Relaxed point defects in TaMoC (C2/m)

Each is one defect in a periodic cell, named by the atoms that it adds and removes. Nearby atoms may have rearranged, and its site needn't be the most stable one. Unless it was free, the lattice is the bulk crystal's, which may come from another functional.

One interstitial H atom (C4HMo4Ta4), relaxed in r2SCAN with the lattice free:
13
Lattice="-5.4765 -1.5426 0.0053 -2.8919 1.5484 -4.7227 0.004 -6.1842 0.0007" pbc="T T T"
Mo -4.907 -3.097 -3.773
Mo -4.86 0.004 -3.749
C -6.329 -4.653 -3.477
C -6.295 -1.541 -3.459
Ta -2.335 -4.681 -3.305
Ta -2.336 -1.528 -3.298
H -3.41 -3.099 -2.773
Ta -6.03 -4.643 -1.339
Ta -6.031 -1.55 -1.329
C -2.069 -4.65 -1.171
C -2.068 -1.55 -1.155
Mo -3.525 -6.193 -0.89
Mo -3.526 -3.098 -0.866

One interstitial N atom (C24Mo24NTa24), relaxed in r2SCAN with the lattice free:
73
Lattice="2.5652 -9.2388 -4.7113 -2.5652 -9.2388 4.7113 -10.9044 0 -0.012" pbc="T T T"
Mo 0.65 -10.793 -3.779
Mo -4.849 -9.242 -3.816
Mo 0.65 -7.69 -3.779
C -6.289 -10.78 -3.529
C -0.686 -9.242 -3.451
C -6.289 -7.703 -3.529
Ta -2.321 -10.759 -3.326
Ta -7.81 -9.242 -3.34
Ta -2.321 -7.724 -3.326
Ta -0.543 -15.397 -1.398
Ta -5.985 -13.866 -1.402
Ta -0.532 -12.326 -1.394
Ta -5.993 -10.777 -1.402
Ta -0.525 -9.242 -1.355
Ta -5.993 -7.706 -1.402
Ta -0.532 -6.158 -1.394
Ta -5.985 -4.617 -1.402
Ta -0.543 -3.087 -1.398
C -7.512 -15.399 -1.212
C -2.057 -13.855 -1.2
C -7.501 -12.323 -1.2
C -2.049 -10.787 -1.192
C -7.511 -9.242 -1.213
C -2.049 -7.697 -1.192
C -7.501 -6.161 -1.2
C -2.057 -4.628 -1.2
C -7.512 -3.085 -1.212
Mo -3.504 -15.394 -0.933
Mo -8.957 -13.857 -0.939
Mo -3.51 -12.317 -0.945
Mo -8.955 -10.783 -0.945
Mo -3.502 -9.242 -0.938
Mo -8.955 -7.701 -0.945
Mo -3.51 -6.166 -0.945
Mo -8.957 -4.627 -0.939
Mo -3.504 -3.09 -0.933
Mo -7.402 -15.394 0.913
Mo -1.95 -13.857 0.919
Mo -7.397 -12.317 0.925
Mo -1.952 -10.783 0.925
Mo -7.405 -9.242 0.919
Mo -1.952 -7.701 0.925
Mo -7.397 -6.166 0.925
Mo -1.95 -4.627 0.919
Mo -7.402 -3.09 0.913
C -3.395 -15.399 1.192
C -8.85 -13.855 1.181
C -3.406 -12.323 1.18
C -8.858 -10.787 1.172
C -3.395 -9.242 1.193
C -8.858 -7.697 1.172
C -3.406 -6.161 1.18
C -8.85 -4.628 1.181
C -3.395 -3.085 1.192
Ta -10.381 -9.242 1.335
Ta -10.364 -15.397 1.378
Ta -4.922 -13.866 1.382
Ta -10.375 -12.326 1.375
Ta -4.914 -10.777 1.382
Ta -4.914 -7.706 1.382
Ta -10.375 -6.158 1.375
Ta -4.922 -4.617 1.382
Ta -10.364 -3.087 1.378
Ta -8.586 -10.759 3.306
Ta -3.097 -9.242 3.32
Ta -8.586 -7.724 3.306
C -10.221 -9.242 3.431
C -4.618 -10.78 3.509
C -4.618 -7.703 3.509
Mo -11.557 -10.793 3.759
Mo -6.058 -9.242 3.796
Mo -11.557 -7.69 3.759
N -8.019 -9.242 4.701

One interstitial B atom (BC24Mo24Ta24), relaxed in r2SCAN with the lattice free:
73
Lattice="2.5828 -9.2569 -4.7123 -2.5828 -9.2569 4.7123 -10.9216 0 0.0198" pbc="T T T"
Mo 0.646 -10.823 -3.8
Mo -4.843 -9.264 -3.759
Mo 0.659 -7.723 -3.807
C -6.387 -7.723 -3.553
C -6.29 -10.82 -3.511
C -0.774 -9.298 -3.536
Ta -2.22 -7.723 -3.364
Ta -2.322 -10.82 -3.345
Ta -7.823 -9.282 -3.321
B -4.165 -7.723 -2.361
Ta -0.533 -15.434 -1.404
Ta -5.998 -13.897 -1.381
Ta -0.53 -12.36 -1.4
Ta -6.007 -10.82 -1.377
Ta -0.506 -9.282 -1.401
Ta -6.109 -7.723 -1.358
Ta -0.506 -6.164 -1.401
Ta -6.007 -4.625 -1.377
Ta -0.53 -3.085 -1.4
C -7.514 -15.437 -1.191
C -2.054 -13.893 -1.213
C -7.516 -12.357 -1.19
C -2.039 -10.82 -1.211
C -7.555 -9.298 -1.185
C -1.943 -7.723 -1.169
C -7.555 -6.147 -1.185
C -2.039 -4.625 -1.211
C -7.516 -3.088 -1.19
Mo -3.499 -15.434 -0.954
Mo -3.486 -9.264 -0.963
Mo -3.486 -6.182 -0.963
Mo -8.979 -13.898 -0.93
Mo -3.506 -12.349 -0.944
Mo -8.976 -10.823 -0.921
Mo -8.989 -7.723 -0.915
Mo -8.976 -4.622 -0.921
Mo -3.506 -3.096 -0.944
Mo -1.937 -13.879 0.912
Mo -7.406 -12.353 0.934
Mo -1.933 -10.804 0.92
Mo -7.414 -9.269 0.944
Mo -1.939 -7.723 0.915
Mo -7.414 -6.177 0.944
Mo -1.933 -4.642 0.92
Mo -7.406 -3.092 0.934
Mo -7.426 -15.439 0.953
C -3.357 -15.404 1.176
C -8.873 -13.882 1.201
C -3.397 -12.345 1.181
C -8.858 -10.81 1.203
C -3.398 -9.266 1.182
C -8.861 -7.723 1.208
C -3.398 -6.18 1.182
C -8.858 -4.636 1.203
C -3.397 -3.1 1.181
Ta -10.406 -15.421 1.392
Ta -4.905 -13.882 1.367
Ta -10.382 -12.342 1.39
Ta -4.914 -10.806 1.371
Ta -10.379 -9.268 1.395
Ta -4.921 -7.723 1.375
Ta -10.379 -6.177 1.395
Ta -4.914 -4.64 1.371
Ta -10.382 -3.103 1.39
Ta -8.581 -10.806 3.332
Ta -3.116 -9.268 3.308
Ta -8.574 -7.723 3.328
C -4.637 -10.81 3.5
C -10.097 -9.266 3.521
C -4.634 -7.723 3.494
Mo -11.562 -10.804 3.783
Mo -6.081 -9.269 3.758
Mo -11.556 -7.723 3.788

One interstitial F atom (C24FMo24Ta24), relaxed in r2SCAN with the lattice free:
73
Lattice="2.5646 -9.2801 -4.7193 -2.5646 -9.2801 4.7193 -10.9103 0 -0.0159" pbc="T T T"
Mo 0.634 -10.839 -3.796
Mo -4.822 -9.291 -3.79
Mo 0.634 -7.743 -3.796
C -6.275 -10.832 -3.523
C -0.826 -9.291 -3.518
C -6.275 -7.751 -3.523
Ta -2.335 -10.844 -3.315
Ta -2.335 -7.738 -3.315
Ta -7.876 -9.291 -3.15
Ta -0.527 -15.472 -1.381
Ta -5.958 -13.913 -1.399
Ta -0.51 -12.38 -1.379
Ta -5.963 -10.847 -1.393
Ta -0.515 -9.291 -1.394
Ta -5.963 -7.735 -1.393
Ta -0.51 -6.202 -1.379
Ta -5.958 -4.669 -1.399
Ta -0.527 -3.11 -1.381
C -7.428 -15.401 -1.217
C -2.031 -13.922 -1.184
C -7.486 -12.371 -1.198
C -2.03 -10.833 -1.179
C -2.03 -7.749 -1.179
C -7.486 -6.212 -1.198
C -2.031 -4.66 -1.184
C -7.428 -3.182 -1.217
C -7.467 -9.291 -1.108
Mo -3.491 -15.464 -0.921
Mo -8.933 -13.906 -0.94
Mo -3.478 -12.377 -0.92
Mo -8.95 -10.84 -0.916
Mo -3.492 -9.291 -0.932
Mo -8.95 -7.743 -0.916
Mo -3.478 -6.206 -0.92
Mo -8.933 -4.677 -0.94
Mo -3.491 -3.119 -0.921
Mo -7.367 -15.462 0.922
Mo -1.928 -13.932 0.938
Mo -7.368 -12.38 0.931
Mo -7.39 -9.291 0.945
Mo -7.368 -6.203 0.931
Mo -1.928 -4.65 0.938
Mo -7.367 -3.121 0.922
Mo -1.933 -10.837 0.954
Mo -1.933 -7.746 0.954
C -3.439 -9.291 1.146
C -3.377 -15.479 1.208
C -8.819 -13.94 1.184
C -3.379 -12.394 1.202
C -8.83 -10.845 1.209
C -8.83 -7.737 1.209
C -3.379 -6.188 1.202
C -8.819 -4.643 1.184
C -3.377 -3.104 1.208
Ta -10.345 -15.497 1.38
Ta -4.897 -13.939 1.41
Ta -10.328 -12.409 1.375
Ta -4.929 -10.874 1.353
Ta -10.351 -9.291 1.411
Ta -4.929 -7.708 1.353
Ta -10.328 -6.174 1.375
Ta -4.897 -4.644 1.41
Ta -10.345 -3.086 1.38
Ta -3.324 -9.291 3.222
Ta -8.542 -10.849 3.337
Ta -8.542 -7.734 3.337
C -4.679 -10.862 3.493
C -10.067 -9.291 3.528
C -4.679 -7.72 3.493
Mo -11.42 -11.013 3.76
Mo -6.107 -9.291 3.806
Mo -11.42 -7.57 3.76
F -12.555 -9.291 4.217

One interstitial P atom (C24Mo24PTa24), relaxed in r2SCAN with the lattice free:
73
Lattice="2.5915 -9.2918 -4.7241 -2.5915 -9.2918 4.7241 -10.9568 0 0.0209" pbc="T T T"
Mo 0.677 -10.84 -3.845
Mo -4.825 -9.126 -3.827
Mo 0.668 -7.731 -3.797
C -0.756 -9.251 -3.529
C -6.314 -7.683 -3.509
Ta -2.166 -10.84 -3.366
Ta -2.326 -7.73 -3.353
Ta -7.806 -9.263 -3.299
P -4.316 -10.84 -2.448
Ta -0.527 -15.503 -1.404
Ta -6.031 -13.957 -1.365
Ta -0.507 -12.407 -1.385
Ta -0.507 -9.273 -1.385
Ta -6.031 -7.724 -1.365
Ta -0.527 -6.178 -1.404
Ta -6.023 -4.651 -1.382
Ta -0.56 -3.091 -1.398
C -7.545 -15.489 -1.181
C -2.026 -13.965 -1.208
Ta -6.24 -10.84 -1.247
C -2.026 -7.716 -1.208
C -7.545 -6.191 -1.181
C -2.064 -4.656 -1.21
C -7.543 -3.102 -1.199
C -7.605 -12.452 -1.138
C -1.927 -10.84 -1.139
C -7.605 -9.229 -1.138
Mo -3.513 -3.103 -0.951
Mo -3.509 -15.487 -0.933
Mo -9.015 -13.95 -0.914
Mo -3.454 -12.43 -0.921
Mo -9.035 -10.84 -0.905
Mo -3.454 -9.25 -0.921
Mo -9.015 -7.73 -0.914
Mo -3.509 -6.193 -0.933
Mo -9.025 -4.658 -0.93
C -10.839 -1.548 0.076
Mo -7.438 -15.455 0.946
Mo -1.941 -13.94 0.932
Mo -1.941 -7.74 0.932
Mo -7.438 -6.226 0.946
Mo -1.924 -4.658 0.927
Mo -7.416 -3.263 0.897
Mo -7.448 -12.393 0.981
Mo -1.934 -10.84 0.957
Mo -7.448 -9.287 0.981
C -3.404 -15.486 1.187
C -8.903 -13.938 1.209
C -3.41 -12.394 1.197
C -8.901 -10.84 1.224
C -3.41 -9.287 1.197
C -8.903 -7.742 1.209
C -3.404 -6.194 1.187
C -8.906 -4.705 1.215
C -3.347 -3.137 1.195
Ta -10.424 -15.474 1.409
Ta -4.933 -13.938 1.38
Ta -10.413 -12.394 1.413
Ta -4.947 -10.84 1.354
Ta -10.413 -9.286 1.413
Ta -4.933 -7.742 1.38
Ta -10.424 -6.206 1.409
Ta -4.918 -4.659 1.372
Ta -10.397 -3.126 1.425
Ta -8.601 -10.84 3.348
Ta -3.152 -9.298 3.326
Ta -8.614 -7.738 3.342
C -4.753 -10.84 3.44
C -10.135 -9.286 3.525
C -4.656 -7.733 3.514
Mo -11.597 -10.84 3.802
Mo -6.105 -9.286 3.774
Mo -11.617 -7.731 3.794

One interstitial O atom (C24Mo24OTa24), relaxed in r2SCAN with the lattice free:
73
Lattice="2.5714 -9.2619 -4.7252 -2.5714 -9.2619 4.7252 -10.9115 0 -0.0013" pbc="T T T"
Mo -4.887 -9.265 -3.917
Mo 0.612 -10.814 -3.804
Mo 0.612 -7.716 -3.804
C -6.336 -10.821 -3.548
C -0.83 -9.265 -3.542
C -6.336 -7.708 -3.548
Ta -2.333 -10.824 -3.363
Ta -7.845 -9.265 -3.355
Ta -2.333 -7.706 -3.363
O -4.977 -9.265 -1.888
Ta -0.57 -15.436 -1.403
Ta -6.021 -13.911 -1.4
Ta -0.553 -12.361 -1.4
Ta -6.079 -10.861 -1.363
Ta -0.535 -9.265 -1.416
Ta -6.079 -7.668 -1.363
Ta -0.553 -6.169 -1.4
Ta -6.021 -4.619 -1.4
Ta -0.57 -3.093 -1.403
C -7.533 -15.452 -1.213
C -2.079 -13.899 -1.208
C -7.581 -12.412 -1.213
C -2.032 -10.822 -1.205
C -7.578 -9.265 -1.219
C -2.032 -7.708 -1.205
C -7.581 -6.117 -1.213
C -2.079 -4.631 -1.208
C -7.533 -3.078 -1.213
Mo -3.535 -15.439 -0.945
Mo -8.994 -13.908 -0.939
Mo -3.516 -12.356 -0.934
Mo -8.989 -10.819 -0.943
Mo -8.989 -7.711 -0.943
Mo -3.516 -6.173 -0.934
Mo -8.994 -4.622 -0.939
Mo -3.535 -3.09 -0.945
Mo -3.367 -9.265 -0.841
Mo -7.427 -15.452 0.925
Mo -1.965 -13.896 0.922
Mo -7.42 -12.365 0.915
Mo -1.943 -10.833 0.944
Mo -7.403 -9.265 0.913
Mo -1.943 -7.697 0.944
Mo -7.42 -6.165 0.915
Mo -1.965 -4.633 0.922
Mo -7.427 -3.077 0.925
C -3.412 -15.431 1.186
C -8.876 -13.901 1.19
C -3.417 -12.354 1.195
C -8.864 -10.814 1.177
C -3.376 -9.265 1.236
C -8.864 -7.715 1.177
C -3.417 -6.175 1.195
C -8.876 -4.629 1.19
C -3.412 -3.098 1.186
Ta -10.403 -15.433 1.381
Ta -4.939 -13.89 1.377
Ta -10.388 -12.355 1.376
Ta -4.931 -10.807 1.406
Ta -10.375 -9.265 1.356
Ta -4.931 -7.723 1.406
Ta -10.388 -6.175 1.376
Ta -4.939 -4.64 1.377
Ta -10.403 -3.097 1.381
Ta -8.579 -10.803 3.302
Ta -3.125 -9.265 3.343
Ta -8.579 -7.727 3.302
C -10.097 -9.265 3.416
C -4.647 -10.81 3.526
C -4.647 -7.719 3.526
Mo -11.547 -10.797 3.774
Mo -6.096 -9.265 3.785
Mo -11.547 -7.733 3.774

One interstitial S atom (C24Mo24STa24), relaxed in r2SCAN with the lattice free:
73
Lattice="2.5838 -9.2855 -4.7359 -2.5838 -9.2855 4.7359 -10.9312 0 0.0166" pbc="T T T"
Mo 0.615 -10.857 -3.815
Mo -4.822 -9.318 -3.758
Mo 0.597 -7.743 -3.833
C -6.296 -10.854 -3.513
C -0.824 -9.31 -3.546
Ta -2.363 -10.828 -3.348
Ta -2.311 -7.743 -3.335
Ta -7.929 -9.502 -3.151
C -4.312 -7.743 -2.452
Ta -0.59 -15.454 -1.461
Ta -6.015 -13.935 -1.37
Ta -0.54 -12.389 -1.404
Ta -6.007 -10.858 -1.366
Ta -0.516 -9.301 -1.408
Ta -6.085 -7.743 -1.358
Ta -0.516 -6.184 -1.408
Ta -6.007 -4.627 -1.366
Ta -0.54 -3.096 -1.404
C -7.495 -15.467 -1.175
C -2.083 -13.912 -1.222
C -7.54 -12.407 -1.169
C -2.059 -10.836 -1.21
C -1.95 -7.743 -1.173
C -2.059 -4.649 -1.21
C -7.54 -3.078 -1.169
C -7.538 -9.333 -1.08
C -7.538 -6.152 -1.08
Mo -3.508 -9.26 -0.992
Mo -3.508 -6.225 -0.992
Mo -3.512 -15.479 -0.944
Mo -9.001 -13.938 -0.916
Mo -3.521 -12.373 -0.932
Mo -9.005 -10.874 -0.888
Mo -8.99 -7.743 -0.904
Mo -9.005 -4.611 -0.888
Mo -3.521 -3.112 -0.932
S -10.522 -17.028 0.164
Mo -1.969 -13.914 0.921
Mo -1.949 -10.843 0.918
Mo -1.952 -7.743 0.909
Mo -1.949 -4.642 0.918
Mo -7.406 -15.453 0.978
Mo -7.429 -12.389 0.961
Mo -7.412 -9.298 0.979
Mo -7.412 -6.187 0.979
Mo -7.429 -3.096 0.961
C -3.42 -9.3 1.149
C -3.42 -6.185 1.149
C -3.407 -15.46 1.19
C -8.88 -13.917 1.222
C -3.42 -12.381 1.195
C -8.848 -10.849 1.235
C -8.854 -7.743 1.215
C -8.848 -4.636 1.235
C -3.42 -3.104 1.195
Ta -4.934 -7.743 1.326
Ta -4.947 -13.943 1.388
Ta -10.404 -12.348 1.423
Ta -4.93 -10.848 1.379
Ta -10.361 -9.308 1.387
Ta -10.361 -6.178 1.387
Ta -4.93 -4.637 1.379
Ta -10.404 -3.137 1.423
Ta -10.513 -15.269 1.585
Ta -3.174 -9.317 3.275
Ta -8.599 -10.836 3.366
Mo -11.456 -7.743 3.447
Ta -8.563 -7.743 3.362
C -4.667 -10.859 3.514
C -4.73 -7.743 3.457
C -10.078 -9.304 3.561
Mo -11.585 -10.832 3.82
Mo -6.096 -9.292 3.792

One interstitial Cl atom (C24ClMo24Ta24), relaxed in r2SCAN with the lattice free:
73
Lattice="2.5833 -9.298 -4.7352 -2.5833 -9.298 4.7352 -10.9213 0 0.0212" pbc="T T T"
Mo -4.817 -9.299 -3.804
Mo 0.633 -10.817 -3.746
Mo 0.633 -7.78 -3.746
C -6.264 -10.894 -3.621
C -0.929 -9.299 -3.564
C -6.264 -7.703 -3.621
Ta -2.359 -10.861 -3.326
Ta -7.713 -9.299 -3.347
Ta -2.359 -7.736 -3.326
C -9.49 -9.299 -2.263
Ta -5.872 -11.112 -1.561
Ta -5.872 -7.485 -1.561
Ta -0.531 -15.489 -1.382
Ta -5.983 -14.001 -1.408
Ta -0.514 -12.39 -1.388
Ta -0.566 -9.299 -1.399
Ta -0.514 -6.207 -1.388
Ta -5.983 -4.596 -1.408
Ta -0.531 -3.108 -1.382
C -7.541 -15.494 -1.218
C -2.038 -13.954 -1.198
C -7.516 -12.432 -1.207
C -2.052 -10.868 -1.188
C -2.052 -7.729 -1.188
C -7.516 -6.165 -1.207
C -2.038 -4.644 -1.198
C -7.541 -3.103 -1.218
Mo -8.97 -10.872 -0.952
Mo -8.97 -7.725 -0.952
Mo -3.509 -15.491 -0.919
Mo -8.959 -13.946 -0.941
Mo -3.487 -12.419 -0.92
Mo -3.477 -9.299 -0.914
Mo -3.487 -6.178 -0.92
Mo -8.959 -4.652 -0.941
Mo -3.509 -3.106 -0.919
Cl -5.94 -9.299 -0.237
Mo -7.379 -15.455 0.905
Mo -1.94 -13.958 0.931
Mo -7.383 -12.387 0.93
Mo -1.951 -10.846 0.942
Mo -1.951 -7.751 0.942
Mo -7.383 -6.21 0.93
Mo -1.94 -4.64 0.931
Mo -7.379 -3.143 0.905
C -3.399 -15.499 1.209
C -8.851 -13.923 1.185
C -3.38 -12.414 1.222
C -8.896 -10.863 1.196
C -8.896 -7.735 1.196
C -3.38 -6.184 1.222
C -8.851 -4.674 1.185
C -3.399 -3.098 1.209
Mo -7.52 -9.299 1.274
C -3.348 -9.299 1.263
Ta -10.38 -15.475 1.382
Ta -4.918 -13.943 1.403
Ta -10.375 -12.392 1.388
Ta -10.411 -9.299 1.398
Ta -10.375 -6.205 1.388
Ta -4.918 -4.654 1.403
Ta -10.38 -3.123 1.382
Ta -4.876 -10.878 1.467
Ta -4.876 -7.719 1.467
Ta -8.608 -10.86 3.365
Ta -3.106 -9.299 3.402
Ta -8.608 -7.737 3.365
C -10.117 -9.299 3.545
C -4.621 -10.857 3.584
C -4.621 -7.741 3.584
Mo -11.558 -10.856 3.784
Mo -6.09 -9.299 3.826
Mo -11.558 -7.741 3.784

One interstitial He atom (C24HeMo24Ta24), relaxed in r2SCAN with the lattice free:
73
Lattice="2.5701 -9.2583 -4.7234 -2.5701 -9.2583 4.7234 -10.89 0 0.0075" pbc="T T T"
Mo 0.589 -10.878 -3.838
Mo -4.774 -9.261 -3.78
Mo 0.589 -7.644 -3.838
C -6.226 -10.818 -3.517
C -0.778 -9.261 -3.484
C -6.226 -7.704 -3.517
Ta -7.678 -9.261 -3.369
Ta -2.322 -10.797 -3.318
Ta -2.322 -7.725 -3.318
He -9.319 -9.261 -2.709
Ta -0.524 -15.429 -1.392
Ta -5.973 -13.886 -1.383
Ta -0.526 -12.351 -1.372
Ta -5.969 -10.803 -1.376
Ta -5.969 -7.719 -1.376
Ta -0.526 -6.171 -1.372
Ta -5.973 -4.636 -1.383
Ta -0.524 -3.093 -1.392
Ta -0.581 -9.261 -1.333
C -7.482 -15.43 -1.183
C -2.044 -13.886 -1.192
C -7.48 -12.353 -1.187
C -2.056 -10.816 -1.183
C -7.492 -9.261 -1.188
C -2.056 -7.706 -1.183
C -7.48 -6.169 -1.187
C -2.044 -4.636 -1.192
C -7.482 -3.092 -1.183
Mo -3.493 -15.425 -0.922
Mo -8.94 -13.893 -0.912
Mo -3.497 -12.346 -0.921
Mo -8.922 -10.833 -0.867
Mo -3.497 -9.261 -0.915
Mo -8.922 -7.689 -0.867
Mo -3.497 -6.176 -0.921
Mo -8.94 -4.629 -0.912
Mo -3.493 -3.097 -0.922
Mo -7.37 -15.427 0.943
Mo -1.931 -13.874 0.936
Mo -7.379 -12.351 0.945
Mo -7.372 -9.261 0.949
Mo -7.379 -6.171 0.945
Mo -1.931 -4.648 0.936
Mo -7.37 -3.095 0.943
Mo -1.936 -10.802 0.95
Mo -1.936 -7.72 0.95
C -3.401 -15.412 1.213
C -8.832 -13.896 1.211
C -3.388 -12.347 1.202
C -8.826 -10.803 1.23
C -3.386 -9.261 1.205
C -8.826 -7.719 1.23
C -3.388 -6.175 1.202
C -8.832 -4.626 1.211
C -3.401 -3.11 1.213
Ta -10.349 -15.445 1.4
Ta -4.903 -13.893 1.399
Ta -10.347 -12.353 1.412
Ta -4.9 -10.804 1.398
Ta -10.348 -9.261 1.421
Ta -4.9 -7.718 1.398
Ta -10.347 -6.169 1.412
Ta -4.903 -4.629 1.399
Ta -10.349 -3.077 1.4
Ta -8.536 -10.807 3.347
Ta -3.091 -9.261 3.342
Ta -8.536 -7.715 3.347
C -4.617 -10.808 3.507
C -10.048 -9.261 3.542
C -4.617 -7.714 3.507
Mo -11.499 -10.805 3.8
Mo -6.065 -9.261 3.812
Mo -11.499 -7.717 3.8
